Relaxed structures from a DFT study of the (411) twin boundary in θ-CuAl2

They can include metastable forms and reference structures, such as a clean host or a free molecule. Learned potentials proposed many of the starting structures, and made any amorphous part.

One form of the boundary (72 Al and 36 Cu atoms), relaxed in r2SCAN:
108
Lattice="7.6847 0 0 -2.1534 8.075 0 0 0 25.249" pbc="T T T"
Al 0.737 0.912 0.04
Al 5.439 1.54 0.289
Cu 2.436 7.207 0.348
Cu 3.096 0.868 1.061
Al 0.093 6.535 1.12
Al 5.449 4.385 1.436
Al 4.795 7.163 1.369
Cu 1.588 2.621 1.715
Al 2.427 5.024 1.686
Cu 0.081 4.35 2.449
Al 6.922 1.964 2.531
Al 3.952 2.565 2.75
Al 2.454 7.891 2.809
Al 1.585 0.434 3.045
Cu -1.387 6.09 3.175
Cu 4.784 7.84 3.818
Al 3.949 5.407 3.88
Al 0.939 6.087 4.141
Al 1.598 3.276 4.166
Cu 5.439 1.52 4.576
Al 6.356 3.952 4.608
Al 3.118 0.825 5.188
Cu 3.963 3.288 5.204
Al 0.047 1.516 5.526
Al -1.431 6.741 5.617
Al 3.216 7.345 5.685
Cu 2.302 4.99 5.807
Cu 1.576 0.465 7.017
Al 5.542 2.359 7.017
Al 2.278 2.783 7.017
Al -0.006 4.441 7.017
Al 4.589 5.015 7.017
Cu 1.04 6.806 7.017
Cu 2.302 4.99 8.227
Al 3.216 7.345 8.348
Al -1.431 6.741 8.416
Al 0.047 1.516 8.508
Al 3.118 0.825 8.845
Cu 3.963 3.288 8.83
Al 6.356 3.952 9.426
Cu 5.439 1.52 9.458
Al 1.598 3.276 9.868
Al 0.939 6.087 9.893
Al 3.949 5.407 10.153
Cu 4.784 7.84 10.215
Cu -1.387 6.09 10.858
Al 1.585 0.434 10.989
Al 2.454 7.891 11.225
Al 3.952 2.565 11.283
Al 6.922 1.964 11.503
Cu 0.081 4.35 11.585
Cu 1.588 2.621 12.319
Al 2.427 5.024 12.347
Al 5.449 4.385 12.597
Al 4.795 7.163 12.665
Al 0.093 6.535 12.914
Cu 3.096 0.868 12.973
Al 5.439 1.54 13.745
Cu 2.436 7.207 13.685
Al 0.737 0.912 13.993
Al 0.083 3.69 14.061
Al 3.105 3.051 14.311
Cu 3.943 5.454 14.339
Cu 5.45 3.725 15.073
Al -1.391 6.111 15.156
Al 3.078 0.184 15.434
Al 1.579 5.51 15.375
Al 3.946 7.641 15.67
Cu 6.918 1.985 15.8
Cu 0.748 0.235 16.443
Al 1.582 2.668 16.505
Al 4.592 1.988 16.766
Al 3.933 4.799 16.79
Al -0.824 4.123 17.232
Cu 0.092 6.555 17.2
Cu 1.569 4.787 17.828
Al 2.413 7.25 17.813
Al 6.962 1.334 18.242
Al 5.485 6.559 18.15
Al 2.316 0.73 18.31
Cu 3.23 3.085 18.432
Cu 4.491 1.269 19.641
Al 0.942 3.06 19.641
Al 5.537 3.634 19.641
Al 3.254 5.292 19.641
Al -0.01 5.716 19.641
Cu 3.955 7.61 19.641
Cu 3.23 3.085 20.851
Al 2.316 0.73 20.973
Al 6.962 1.334 21.041
Al 5.485 6.559 21.132
Cu 1.569 4.787 21.454
Al 2.413 7.25 21.47
Al -0.824 4.123 22.05
Cu 0.092 6.555 22.083
Al 4.592 1.988 22.517
Al 3.933 4.799 22.492
Cu 0.748 0.235 22.84
Al 1.582 2.668 22.778
Cu 6.918 1.985 23.483
Al 3.946 7.641 23.613
Al 3.078 0.184 23.849
Al 1.579 5.51 23.908
Al -1.391 6.111 24.127
Cu 5.45 3.725 24.209
Cu 3.943 5.454 24.943
Al 3.105 3.051 24.972
Al 0.083 3.69 25.222

One form of the boundary (144 Al and 72 Cu atoms), relaxed in r2SCAN:
216
Lattice="15.3694 0 0 -2.1534 8.075 0 0 0 25.1013" pbc="T T T"
Al 7.34 0.986 0.078
Al 15.029 0.983 0.116
Cu 12.037 6.661 0.118
Cu 4.359 6.636 0.188
Cu 12.671 0.313 0.83
Cu 4.995 0.303 0.886
Al 9.684 6.01 0.93
Al 2.03 5.975 1.018
Al 7.388 3.889 1.215
Al -0.976 6.607 1.188
Al 6.729 6.625 1.165
Al -0.302 3.881 1.251
Al 12.022 4.473 1.426
Cu 11.202 2.059 1.549
Cu 3.537 2.054 1.63
Al 4.399 4.461 1.557
Cu 9.702 3.822 2.199
Al 1.177 1.364 2.309
Al 8.87 1.386 2.269
Cu 2.04 3.79 2.366
Al 13.507 2.044 2.504
Al 5.932 2.059 2.481
Al 12.043 7.323 2.55
Al 4.408 7.378 2.586
Cu 0.528 5.579 3.029
Cu 8.176 5.568 2.979
Al 1.445 8.011 3.05
Al 9.103 7.994 2.982
Al 13.506 4.933 3.571
Cu 6.723 7.342 3.619
Cu -0.945 7.356 3.684
Al 5.862 4.877 3.811
Al 10.477 5.562 3.896
Al 11.158 2.711 3.998
Al 3.797 2.807 4.015
Al 0.191 3.271 4.02
Al 2.976 5.617 3.951
Al 8.168 3.339 4.081
Cu 14.833 0.935 4.204
Cu 7.253 1.02 4.207
Al 12.531 0.387 5.407
Al 4.946 0.492 5.407
Al 9.527 1 5.407
Al 1.779 1.166 5.407
Cu 13.503 2.729 5.407
Cu 5.966 2.881 5.407
Cu 2.085 3.871 5.407
Cu 11.979 4.52 5.407
Al 8.313 6.409 5.407
Al 0.725 6.475 5.407
Al 12.644 6.825 5.407
Al 4.985 6.892 5.407
Cu 14.833 0.935 6.61
Cu 7.253 1.02 6.607
Al 8.168 3.339 6.733
Al 11.158 2.711 6.816
Al 3.797 2.807 6.798
Al 0.191 3.271 6.794
Al 2.976 5.617 6.863
Al 10.477 5.562 6.918
Al 5.862 4.877 7.003
Cu -0.945 7.356 7.129
Al 13.506 4.933 7.243
Cu 6.723 7.342 7.195
Cu 0.528 5.579 7.785
Cu 8.176 5.568 7.835
Al 1.445 8.011 7.764
Al 9.103 7.994 7.831
Al 4.408 7.378 8.228
Al 13.507 2.044 8.31
Al 5.932 2.059 8.333
Al 12.043 7.323 8.264
Cu 2.04 3.79 8.448
Al 1.177 1.364 8.505
Al 8.87 1.386 8.545
Cu 9.702 3.822 8.615
Cu 3.537 2.054 9.184
Cu 11.202 2.059 9.265
Al 4.399 4.461 9.257
Al 12.022 4.473 9.388
Al -0.302 3.881 9.563
Al 7.388 3.889 9.599
Al -0.976 6.607 9.626
Al 6.729 6.625 9.649
Al 2.03 5.975 9.795
Cu 4.995 0.303 9.928
Al 9.684 6.01 9.884
Cu 12.671 0.313 9.984
Cu 4.359 6.636 10.626
Al 7.34 0.986 10.736
Al 15.029 0.983 10.697
Cu 12.037 6.661 10.696
Al 2.685 0.349 10.92
Al 10.355 0.357 10.986
Al 2.031 3.119 10.964
Al 9.71 3.142 11.058
Al 5.008 2.499 11.248
Al 12.686 2.494 11.322
Cu 5.862 4.903 11.316
Cu 13.537 4.904 11.353
Cu -0.321 3.171 12.012
Cu 7.354 3.172 12.048
Al 0.53 5.581 12.042
Al 8.208 5.576 12.116
Al 3.506 4.933 12.306
Al 11.185 4.957 12.401
Al 2.861 7.718 12.378
Al 10.531 7.726 12.444
Al 5.876 7.089 12.629
Cu 1.179 1.414 12.668
Cu 8.857 1.439 12.738
Al -1.813 7.092 12.667
Cu 0.545 7.762 13.38
Cu 8.221 7.772 13.436
Al 3.532 2.065 13.481
Al 11.186 2.1 13.569
Al 6.487 1.45 13.716
Al 14.192 1.468 13.739
Al 5.829 4.186 13.765
Al 13.518 4.194 13.802
Al 1.194 3.602 13.977
Al 8.817 3.614 14.108
Cu 2.014 6.016 14.099
Cu 9.679 6.021 14.18
Cu 3.514 4.253 14.75
Al 4.346 6.689 14.82
Cu 11.176 4.285 14.917
Al 12.039 6.711 14.859
Al 7.284 6.016 15.031
Al 8.808 0.698 15.136
Al 1.173 0.752 15.1
Al -0.291 6.031 15.055
Al 4.113 0.081 15.533
Cu 5.04 2.507 15.53
Al 11.771 0.064 15.6
Cu 12.688 2.496 15.58
Al -0.29 3.142 16.121
Cu 6.493 0.733 16.17
Cu 14.161 0.719 16.235
Al 2.739 2.513 16.446
Al 7.354 3.198 16.361
Al 10.24 2.458 16.502
Al 2.058 5.364 16.548
Al 5.048 4.736 16.631
Al 13.025 4.804 16.571
Al 9.419 5.268 16.566
Cu -1.617 7.14 16.755
Cu 5.963 7.055 16.757
Al 8.231 1.184 17.958
Al 0.572 1.25 17.958
Al 12.491 1.6 17.958
Al 4.903 1.666 17.958
Cu 1.237 3.555 17.958
Cu 11.131 4.204 17.958
Cu 7.25 5.194 17.958
Cu -0.287 5.346 17.958
Al 11.437 6.909 17.958
Al 3.689 7.075 17.958
Al 8.27 7.583 17.958
Al 0.685 7.688 17.958
Cu -1.617 7.14 19.16
Cu 5.963 7.055 19.158
Al 5.048 4.736 19.284
Al 13.025 4.804 19.344
Al 9.419 5.268 19.349
Al 10.24 2.458 19.413
Al 2.058 5.364 19.367
Al 2.739 2.513 19.469
Al 7.354 3.198 19.554
Cu 6.493 0.733 19.745
Cu 14.161 0.719 19.68
Al -0.29 3.142 19.794
Al 11.771 0.064 20.315
Cu 12.688 2.496 20.335
Al 4.113 0.081 20.382
Cu 5.04 2.507 20.386
Al 8.808 0.698 20.779
Al 1.173 0.752 20.815
Al -0.291 6.031 20.86
Al 7.284 6.016 20.884
Cu 11.176 4.285 20.998
Al 4.346 6.689 21.095
Al 12.039 6.711 21.056
Cu 3.514 4.253 21.165
Cu 9.679 6.021 21.735
Al 8.817 3.614 21.807
Cu 2.014 6.016 21.816
Al 1.194 3.602 21.938
Al 5.829 4.186 22.15
Al 13.518 4.194 22.114
Al 6.487 1.45 22.199
Al 14.192 1.468 22.176
Al 11.186 2.1 22.346
Al 3.532 2.065 22.434
Cu 0.545 7.762 22.535
Cu 8.221 7.772 22.479
Cu 1.179 1.414 23.247
Cu 8.857 1.439 23.177
Al -1.813 7.092 23.248
Al 5.876 7.089 23.287
Al 11.185 4.957 23.514
Al 2.861 7.718 23.537
Al 10.531 7.726 23.471
Al 3.506 4.933 23.609
Al 8.208 5.576 23.799
Cu -0.321 3.171 23.904
Cu 7.354 3.172 23.867
Al 0.53 5.581 23.873
Al 12.686 2.494 24.593
Cu 5.862 4.903 24.599
Cu 13.537 4.904 24.562
Al 5.008 2.499 24.667
Al 10.355 0.357 24.929
Al 9.71 3.142 24.857
Al 2.685 0.349 24.995
Al 2.031 3.119 24.951

One form of the boundary (140 Al and 70 Cu atoms), relaxed in r2SCAN:
210
Lattice="7.6847 0 0 3.378 16.15 0 0 0 24.449" pbc="T T T"
Al 7.547 11.222 0.091
Al 2.642 0.341 0.19
Al 1.99 3.087 0.167
Al 8.169 8.432 0.206
Al 7.36 0.941 0.435
Al 5.163 9.057 0.409
Cu 4.346 6.616 0.519
Cu 9.863 14.724 0.523
Cu 2.823 8.377 1.18
Cu 5.012 0.311 1.262
Al 2.005 5.957 1.335
Al 7.511 14.091 1.274
Al 6.701 6.577 1.509
Al 5.183 11.993 1.518
Al 7.31 3.793 1.642
Al 4.482 14.732 1.564
Al 4.34 4.421 1.847
Al 9.897 12.557 1.827
Cu 3.494 2.035 1.894
Cu 9.032 10.137 1.856
Cu 7.523 11.895 2.53
Cu 1.957 3.75 2.64
Al 6.703 9.448 2.565
Al 1.126 1.338 2.69
Al 3.651 10.188 2.809
Al 4.319 7.302 2.887
Al 9.891 15.458 3.036
Al 5.845 1.981 3.055
Cu 5.965 13.674 3.248
Cu 8.147 5.523 3.322
Al 9.059 7.983 3.262
Al 6.851 16.058 3.287
Cu 6.672 7.322 3.956
Al 5.803 4.851 4.053
Al 3.586 13.014 4.111
Al 2.838 5.477 4.228
Al 8.356 13.542 4.217
Cu 4.422 15.457 4.159
Al 3.576 2.816 4.268
Al 9.058 10.87 4.257
Al 5.849 11.42 4.274
Cu 5.022 9.069 4.408
Al 8.007 3.231 4.514
Al 4.916 0.392 5.548
Al 2.018 1.066 5.583
Cu 5.748 2.825 5.555
Al 8.39 6.486 5.595
Al 4.808 6.832 5.595
Al 2.701 8.59 5.589
Al 7.319 9.185 5.585
Cu 3.637 10.921 5.579
Al 6.197 14.403 5.57
Cu 10.126 14.752 5.571
Cu 7.273 0.976 6.21
Cu 5.031 9.073 6.77
Al 3.569 2.848 6.898
Al 2.848 5.487 6.945
Al 9.075 10.851 6.925
Al 5.862 11.412 6.891
Al 8.364 13.521 6.923
Cu 7.81 3.237 7.023
Al 3.586 12.991 7.046
Cu 4.481 15.392 7.033
Al 5.869 4.852 7.091
Cu 6.686 7.33 7.223
Cu 8.195 5.574 7.891
Al 9.08 8 7.924
Cu 5.988 13.663 7.908
Al 6.887 16.052 7.859
Al 5.839 1.993 8.105
Al 9.896 15.435 8.098
Al 4.341 7.31 8.297
Al 1.158 1.388 8.407
Al 3.666 10.197 8.367
Cu 2.015 3.801 8.573
Al 6.726 9.456 8.605
Cu 7.545 11.897 8.632
Cu 3.524 2.043 9.258
Al 4.371 4.455 9.311
Cu 9.051 10.144 9.336
Al 9.914 12.552 9.341
Al 7.357 3.813 9.528
Al 5.211 11.996 9.645
Al 4.514 14.743 9.592
Al 6.724 6.599 9.674
Cu 5.048 0.317 9.879
Al 2.04 5.981 9.873
Al 7.539 14.093 9.881
Cu 2.85 8.395 10.012
Cu 9.892 14.729 10.617
Al 7.415 0.961 10.668
Cu 4.375 6.638 10.668
Al 5.194 9.07 10.767
Al 2.685 0.349 10.959
Al 2.038 3.104 11.011
Al 8.197 8.442 10.986
Al 7.578 11.243 11.086
Al 5.033 2.459 11.258
Cu 5.875 4.87 11.323
Al 2.869 10.605 11.334
Cu 3.714 13.029 11.4
Cu 7.383 3.13 11.976
Al 8.212 5.559 12.087
Cu 5.217 11.285 12.057
Al 6.068 13.696 12.119
Al 3.515 4.928 12.316
Al 2.893 7.718 12.43
Al 9.073 13.063 12.392
Al 8.421 15.809 12.415
Al 5.9 7.093 12.633
Cu 1.2 1.426 12.748
Cu 6.717 9.535 12.744
Al 3.703 15.209 12.66
Cu 8.24 7.773 13.404
Al 3.552 2.059 13.498
Cu 6.051 15.839 13.486
Al 9.057 10.193 13.559
Al 5.88 4.157 13.742
Al 4.361 9.573 13.734
Al 6.58 1.418 13.789
Al 3.752 12.357 13.866
Al 1.166 3.593 14.051
Cu 2.031 6.013 14.081
Al 6.723 11.729 14.071
Cu 7.569 14.115 14.118
Cu 3.539 4.255 14.754
Al 4.36 6.702 14.789
Cu 9.106 12.4 14.864
Al 9.937 14.812 14.915
Al 7.412 5.962 15.033
Al 6.743 8.848 15.111
Al 1.172 0.692 15.261
Al 5.217 14.169 15.28
Al 4.212 0.092 15.512
Cu 5.097 2.476 15.473
Al 2.004 8.167 15.486
Cu 2.916 10.627 15.546
Cu 4.39 8.828 16.181
Al 7.477 3.136 16.335
Al 5.26 11.299 16.277
Cu 6.641 0.693 16.383
Al 2.707 2.608 16.441
Al 5.214 4.73 16.498
Al 2.004 5.28 16.481
Al 8.225 10.673 16.452
Al 7.487 13.334 16.492
Cu 6.041 7.081 16.632
Al 3.055 12.919 16.738
Cu 0.937 1.398 17.795
Al 4.865 1.747 17.795
Cu 7.426 5.229 17.803
Al 3.743 6.965 17.809
Al 8.362 7.56 17.814
Al 6.255 9.318 17.819
Al 2.673 9.664 17.819
Cu 5.315 13.325 17.779
Al 9.045 15.084 17.807
Al 6.147 15.758 17.772
Cu 3.79 15.174 18.435
Cu 6.031 7.077 18.994
Al 2.699 2.629 19.148
Al 5.201 4.738 19.116
Al 1.988 5.299 19.149
Al 7.493 13.302 19.122
Al 8.214 10.663 19.17
Cu 3.252 12.913 19.247
Cu 6.582 0.758 19.258
Al 7.477 3.159 19.271
Al 5.194 11.298 19.315
Cu 4.376 8.82 19.448
Al 4.175 0.098 20.084
Cu 5.075 2.487 20.132
Al 1.982 8.15 20.149
Cu 2.867 10.576 20.115
Al 1.167 0.715 20.322
Al 5.223 14.157 20.329
Al 6.722 8.84 20.521
Al 7.396 5.953 20.592
Al 9.905 14.762 20.631
Al 4.337 6.694 20.829
Cu 9.048 12.349 20.797
Cu 3.518 4.253 20.857
Al 6.692 11.696 21.535
Cu 7.539 14.107 21.483
Al 1.148 3.598 21.565
Cu 2.011 6.006 21.561
Al 6.549 1.407 21.816
Al 3.706 12.337 21.752
Al 5.851 4.154 21.869
Al 4.339 9.551 21.898
Al 3.523 2.057 22.105
Al 9.023 10.169 22.097
Cu 6.015 15.833 22.103
Cu 8.212 7.755 22.237
Cu 1.171 1.421 22.842
Cu 6.688 9.512 22.892
Al 3.648 15.189 22.892
Al 5.869 7.08 22.991
Al 2.866 7.708 23.21
Al 9.024 13.046 23.236
Al 8.378 15.801 23.184
Al 3.485 4.907 23.31
Cu 5.188 11.28 23.547
Al 6.029 13.691 23.483
Cu 7.349 3.121 23.625
Al 8.194 5.545 23.559
Cu 3.68 13.02 24.201
Al 4.994 2.454 24.344
Cu 5.846 4.865 24.282
Al 2.851 10.591 24.312

One form of the boundary (72 Al and 36 Cu atoms), relaxed in r2SCAN:
108
Lattice="7.6847 0 0 -2.1534 8.075 0 0 0 24.9505" pbc="T T T"
Al 7.362 0.945 0.045
Cu 4.377 6.612 0.13
Cu 4.993 0.27 0.803
Al 2.041 5.955 0.972
Al -0.262 3.902 1.207
Al -0.937 6.606 1.161
Cu 3.535 2.034 1.545
Al 4.403 4.44 1.493
Al 1.189 1.352 2.248
Al 5.914 2.017 2.345
Cu 2.05 3.784 2.33
Al 4.447 7.371 2.5
Cu 0.515 5.572 3.003
Al 1.436 8.005 2.982
Cu -0.942 7.357 3.673
Al 5.786 4.937 3.774
Al 2.979 5.652 3.837
Al 3.801 2.792 3.926
Al 0.159 3.275 3.932
Cu 7.154 0.981 4.15
Cu 2.07 3.921 5.209
Al 1.792 1.2 5.318
Al 4.873 0.522 5.367
Cu 5.833 2.892 5.404
Al 0.76 6.505 5.356
Al 4.883 6.894 5.359
Cu 7.194 1.024 6.533
Al 3.67 2.829 6.736
Al 0.263 3.346 6.712
Al 2.93 5.585 6.809
Al 5.795 4.934 6.96
Cu -0.964 7.381 7.029
Cu 0.494 5.619 7.728
Al 1.407 8.036 7.715
Al 4.381 7.389 8.144
Al 5.855 2.091 8.236
Al 1.166 1.404 8.433
Cu 2.008 3.839 8.458
Cu 3.502 2.087 9.141
Al 4.368 4.487 9.208
Al -0.324 3.926 9.485
Al -0.986 6.648 9.532
Al 2.005 6.022 9.736
Cu 4.974 0.338 9.855
Cu 4.339 6.667 10.541
Al 7.322 1.015 10.619
Al 2.653 0.386 10.846
Al 2.01 3.166 10.927
Al 4.975 2.525 11.202
Cu 5.832 4.929 11.247
Cu -0.348 3.198 11.934
Al 0.516 5.601 11.963
Al 3.49 4.967 12.273
Al 2.843 7.744 12.298
Al -1.831 7.13 12.52
Cu 1.154 1.463 12.605
Cu 0.538 7.805 13.278
Al 3.491 2.12 13.448
Al 6.468 1.469 13.636
Al 5.794 4.173 13.682
Al 1.128 3.635 13.968
Cu 1.996 6.041 14.021
Al 4.343 6.723 14.724
Cu 3.482 4.291 14.805
Al -0.383 6.058 14.82
Al 1.084 0.704 14.975
Al 4.095 0.07 15.457
Cu 5.016 2.503 15.478
Cu 6.473 0.718 16.148
Al -0.255 3.138 16.249
Al 2.553 2.423 16.312
Al 5.372 4.8 16.407
Al 1.73 5.283 16.401
Cu -1.622 7.094 16.625
Cu 3.462 4.154 17.684
Al 0.648 1.181 17.834
Al 4.771 1.57 17.831
Al 3.739 6.875 17.793
Al 0.659 7.553 17.842
Cu -0.302 5.183 17.879
Cu -1.663 7.052 19.009
Al 5.268 4.729 19.187
Al 1.862 5.246 19.211
Al 2.601 2.49 19.284
Al -0.264 3.141 19.436
Cu 6.495 0.694 19.504
Al 4.125 0.039 20.19
Cu 5.037 2.456 20.204
Al 1.151 0.686 20.619
Al -0.324 5.984 20.712
Cu 3.523 4.236 20.933
Al 4.365 6.671 20.908
Cu 2.03 5.988 21.616
Al 1.164 3.588 21.683
Al 6.517 1.427 22.007
Al 5.856 4.149 21.96
Al 3.527 2.053 22.212
Cu 0.558 7.737 22.33
Cu 1.192 1.408 23.016
Al -1.79 7.06 23.094
Al 2.879 7.689 23.321
Al 3.521 4.909 23.403
Cu -0.301 3.146 23.722
Al 0.557 5.55 23.677
Al 5.016 2.474 24.439
Cu 5.88 4.877 24.409
Al 2.042 3.108 24.748
Al 2.688 0.331 24.774

One form of the boundary (72 Al and 36 Cu atoms), relaxed in r2SCAN:
108
Lattice="7.6847 0 0 -2.1534 8.075 0 0 0 25.2223" pbc="T T T"
Al 1.178 2.493 0.734
Cu 2.018 4.902 0.67
Al 6.517 0.346 1.037
Al 5.87 3.121 0.961
Al 3.505 0.988 1.285
Cu 0.525 6.655 1.34
Cu 1.164 0.293 2.058
Al 5.852 5.998 2.118
Al 3.534 3.857 2.411
Al 2.869 6.606 2.369
Al 0.53 4.461 2.67
Cu -0.316 2.039 2.762
Cu 5.872 3.816 3.398
Al 5.024 1.369 3.484
Al 2.023 2.041 3.703
Al 0.524 7.306 3.819
Cu 4.367 5.57 4.156
Al 5.282 7.981 4.221
Al 2.034 4.945 4.832
Cu 2.886 7.336 4.842
Al -0.424 2.645 5.193
Al -1.014 5.541 5.165
Al 4.365 3.347 5.286
Cu 3.382 0.966 5.408
Al 1.146 0.107 6.616
Al 5.659 0.947 6.616
Al 2.087 2.684 6.616
Cu 0.497 4.382 6.616
Al 4.408 6.296 6.616
Cu 1.113 6.75 6.616
Cu 3.382 0.966 7.823
Al 4.365 3.347 7.945
Al -0.424 2.645 8.039
Al -1.014 5.541 8.067
Al 2.034 4.945 8.4
Cu 2.886 7.336 8.389
Al 5.282 7.981 9.01
Cu 4.367 5.57 9.076
Al 0.524 7.306 9.413
Al 2.023 2.041 9.529
Al 5.024 1.369 9.747
Cu 5.872 3.816 9.833
Cu -0.316 2.039 10.469
Al 0.53 4.461 10.561
Al 3.534 3.857 10.82
Al 2.869 6.606 10.862
Al 5.852 5.998 11.114
Cu 1.164 0.293 11.173
Al 3.505 0.988 11.946
Cu 0.525 6.655 11.891
Al 6.517 0.346 12.195
Al 5.87 3.121 12.271
Al 1.178 2.493 12.497
Cu 2.018 4.902 12.561
Cu 3.513 3.173 13.281
Al 4.354 5.582 13.345
Al -0.339 4.954 13.572
Al -0.986 7.729 13.648
Al 2.026 7.087 13.896
Cu 5.007 1.42 13.952
Al -0.321 2.077 14.729
Cu 4.368 7.782 14.67
Al 2.662 1.469 14.98
Al 1.998 4.218 15.022
Al 5.001 3.614 15.281
Cu 5.848 6.036 15.373
Cu -0.341 4.259 16.009
Al 0.507 6.706 16.096
Al 3.509 6.034 16.314
Al 5.007 0.769 16.43
Al 0.25 0.094 16.832
Cu 1.165 2.505 16.767
Al 3.497 3.13 17.443
Cu 2.645 0.739 17.453
Al 6.545 2.534 17.776
Al 5.955 5.43 17.804
Al 1.166 4.728 17.897
Cu 2.149 7.109 18.019
Cu 4.419 1.325 19.227
Al 1.123 1.779 19.227
Cu 5.035 3.693 19.227
Al 3.444 5.391 19.227
Al -0.127 7.128 19.227
Al 4.385 7.968 19.227
Cu 2.149 7.109 20.434
Al 1.166 4.728 20.556
Al 5.955 5.43 20.65
Al 6.545 2.534 20.678
Cu 2.645 0.739 21
Al 3.497 3.13 21.011
Al 0.25 0.094 21.622
Cu 1.165 2.505 21.687
Al 5.007 0.769 22.024
Al 3.509 6.034 22.14
Cu -0.341 4.259 22.444
Al 0.507 6.706 22.358
Cu 5.848 6.036 23.081
Al 5.001 3.614 23.172
Al 1.998 4.218 23.431
Al 2.662 1.469 23.473
Al -0.321 2.077 23.725
Cu 4.368 7.782 23.784
Cu 5.007 1.42 24.502
Al 2.026 7.087 24.558
Al -0.986 7.729 24.806
Al -0.339 4.954 24.882
Al 4.354 5.582 25.108
Cu 3.513 3.173 25.172

The cleaved cell (72 Al and 36 Cu atoms), relaxed in r2SCAN:
108
Lattice="7.6847 0 0 -2.1534 8.075 0 0 0 38.249" pbc="T T F"
Al 5.137 5.856 7.179
Cu 2.668 5.233 7.3
Al 2.859 7.536 7.479
Al 3 1.288 7.684
Al 0.16 1.538 7.73
Cu -0.792 7.507 7.722
Cu 4.125 3.5 7.911
Cu 5.424 1.579 8.517
Al 6.485 3.843 8.553
Al 1.706 3.485 8.797
Al 0.939 6.094 8.872
Cu 4.753 7.826 9.19
Al 3.876 5.439 9.506
Cu -1.387 6.086 9.809
Al 1.598 0.424 10.012
Al 3.977 2.597 10.321
Al 2.475 7.886 10.287
Al 6.931 1.921 10.584
Cu 0.099 4.356 10.605
Cu 1.608 2.613 11.291
Al 2.323 5.012 11.525
Al 5.485 4.414 11.638
Al 4.796 7.151 11.681
Al 0.071 6.55 11.909
Cu 3.092 0.867 11.98
Cu 2.429 7.226 12.738
Al 5.432 1.546 12.765
Al 0.737 0.922 13.001
Al 0.094 3.688 13.074
Al 3.102 3.036 13.336
Cu 3.937 5.46 13.402
Cu 5.448 3.729 14.089
Al -1.394 6.118 14.16
Al 1.562 5.512 14.408
Al 3.063 0.185 14.46
Al 3.937 7.644 14.703
Cu 6.912 1.987 14.812
Cu 0.731 0.227 15.453
Al 1.571 2.664 15.522
Al 4.587 1.987 15.787
Al 3.921 4.787 15.823
Cu 0.076 6.553 16.227
Al -0.833 4.117 16.254
Al 2.389 7.259 16.85
Cu 1.555 4.781 16.855
Al 5.478 6.542 17.174
Al 2.296 0.727 17.328
Al 6.952 1.322 17.253
Cu 3.218 3.072 17.446
Al 5.531 3.622 18.648
Al 3.26 5.282 18.646
Cu 4.485 1.26 18.662
Al 0.94 3.037 18.655
Al -0.024 5.696 18.656
Cu 3.949 7.601 18.662
Cu 3.228 3.076 19.861
Al 2.315 0.717 19.983
Al 6.98 1.318 20.051
Al 5.488 6.551 20.142
Cu 1.572 4.773 20.46
Al 2.407 7.249 20.482
Al -0.817 4.104 21.057
Cu 0.099 6.539 21.077
Al 4.609 1.973 21.502
Al 3.95 4.779 21.49
Al 1.583 2.652 21.774
Cu 0.757 0.221 21.851
Cu 6.924 1.967 22.494
Al 3.962 7.623 22.624
Al 3.091 0.166 22.844
Al 1.592 5.502 22.903
Al -1.38 6.098 23.118
Cu 5.466 3.709 23.219
Cu 3.954 5.435 23.923
Al 3.115 3.031 23.96
Al 0.102 3.669 24.225
Al 0.763 0.893 24.288
Al 5.464 1.526 24.554
Cu 2.457 7.193 24.608
Cu 3.127 0.866 25.294
Al 0.114 6.531 25.341
Al 4.802 7.149 25.604
Al 5.448 4.383 25.698
Al 2.446 5.013 25.918
Cu 1.619 2.599 25.959
Al 6.976 1.938 26.748
Cu 0.119 4.351 26.67
Al 3.957 2.555 27.025
Al 2.49 7.921 27.062
Al 1.63 0.42 27.296
Cu -1.374 6.112 27.367
Al 3.919 5.429 28.084
Cu 4.801 7.841 28.07
Al 0.99 6.092 28.32
Al 1.67 3.352 28.376
Al 6.271 3.936 28.605
Cu 5.478 1.545 28.825
Al 3.091 0.901 29.528
Cu 3.925 3.271 29.525
Al 0.15 1.493 29.652
Al -1.241 6.991 29.811
Al 3.297 7.388 30.008
Cu 2.431 5.061 30.215
Cu 1.007 6.904 30.722
Al 0.012 4.687 30.83
Al 4.861 5.139 30.868
Al 5.916 2.724 31.063
Al 1.948 2.785 31.07
